Relaxed structures: Ca2OF2

Hydrostatic pressure was applied to Ca2OF2. The atoms and the lattice relaxed at each pressure.

Ca2OF2 (Cmmm), unstable to distortion according to a learned potential, relaxed in PBEsol (VASP):
{"group": "Cmmm", "cell": {"a": 3.488, "b": 13.641, "c": 3.019}, "sites": [["Ca", "4j", 0, 0.383, 0.5], ["F", "4i", 0, 0.1714, 0], ["O", "2b", 0, 0.5, 0]]}

Ca2OF2 (Cmmm), unstable to distortion according to a learned potential, relaxed in PBE+D3 (CP2K):
{"group": "Cmmm", "cell": {"a": 3.542, "b": 13.668, "c": 3.054}, "sites": [["Ca", "4j", 0, 0.3822, 0.5], ["F", "4i", 0, 0.1731, 0], ["O", "2b", 0, 0.5, 0]]}

Ca2OF2 (Cmmm), at 1.5 GPa, relaxed in r2SCAN (VASP):
{"group": "Cmmm", "cell": {"a": 3.562, "b": 13.052, "c": 3.01}, "sites": [["Ca", "4j", 0, 0.377, 0.5], ["F", "4i", 0, 0.1773, 0], ["O", "2b", 0, 0.5, 0]]}

Ca2OF2 (Cmmm), at 1.5 GPa, relaxed in PBEsol (VASP):
{"group": "Cmmm", "cell": {"a": 3.508, "b": 13.213, "c": 2.998}, "sites": [["Ca", "4j", 0, 0.3795, 0.5], ["F", "4i", 0, 0.1748, 0], ["O", "2b", 0, 0.5, 0]]}

Ca2OF2 (Cmmm), at 1.5 GPa, relaxed in PBE+D3 (CP2K):
{"group": "Cmmm", "cell": {"a": 3.538, "b": 13.402, "c": 3.035}, "sites": [["Ca", "4j", 0, 0.3803, 0.5], ["F", "4i", 0, 0.1747, 0], ["O", "2b", 0, 0.5, 0]]}

Ca2OF2 (Cmmm), at 3 GPa, relaxed in r2SCAN (VASP):
{"group": "Cmmm", "cell": {"a": 3.563, "b": 12.859, "c": 2.993}, "sites": [["Ca", "4j", 0, 0.3755, 0.5], ["F", "4i", 0, 0.1785, 0], ["O", "2b", 0, 0.5, 0]]}

Ca2OF2 (Cmmm), at 3 GPa, relaxed in PBEsol (VASP):
{"group": "Cmmm", "cell": {"a": 3.515, "b": 12.955, "c": 2.98}, "sites": [["Ca", "4j", 0, 0.3774, 0.5], ["F", "4i", 0, 0.1767, 0], ["O", "2b", 0, 0.5, 0]]}

Ca2OF2 (Cmmm), at 3 GPa, relaxed in PBE+D3 (CP2K):
{"group": "Cmmm", "cell": {"a": 3.542, "b": 13.137, "c": 3.016}, "sites": [["Ca", "4j", 0, 0.3782, 0.5], ["F", "4i", 0, 0.1768, 0], ["O", "2b", 0, 0.5, 0]]}

Ca2OF2 (Cmmm), at 4.5 GPa, relaxed in r2SCAN (VASP):
{"group": "Cmmm", "cell": {"a": 3.557, "b": 12.717, "c": 2.979}, "sites": [["Ca", "4j", 0, 0.3744, 0.5], ["F", "4i", 0, 0.1793, 0], ["O", "2b", 0, 0.5, 0]]}

Ca2OF2 (Cmmm), at 4.5 GPa, relaxed in PBEsol (VASP):
{"group": "Cmmm", "cell": {"a": 3.515, "b": 12.774, "c": 2.965}, "sites": [["Ca", "4j", 0, 0.3759, 0.5], ["F", "4i", 0, 0.1778, 0], ["O", "2b", 0, 0.5, 0]]}

Ca2OF2 (Cmmm), at 4.5 GPa, relaxed in PBE+D3 (CP2K):
{"group": "Cmmm", "cell": {"a": 3.533, "b": 12.98, "c": 3.001}, "sites": [["Ca", "4j", 0, 0.3771, 0.5], ["F", "4i", 0, 0.1775, 0], ["O", "2b", 0, 0.5, 0]]}
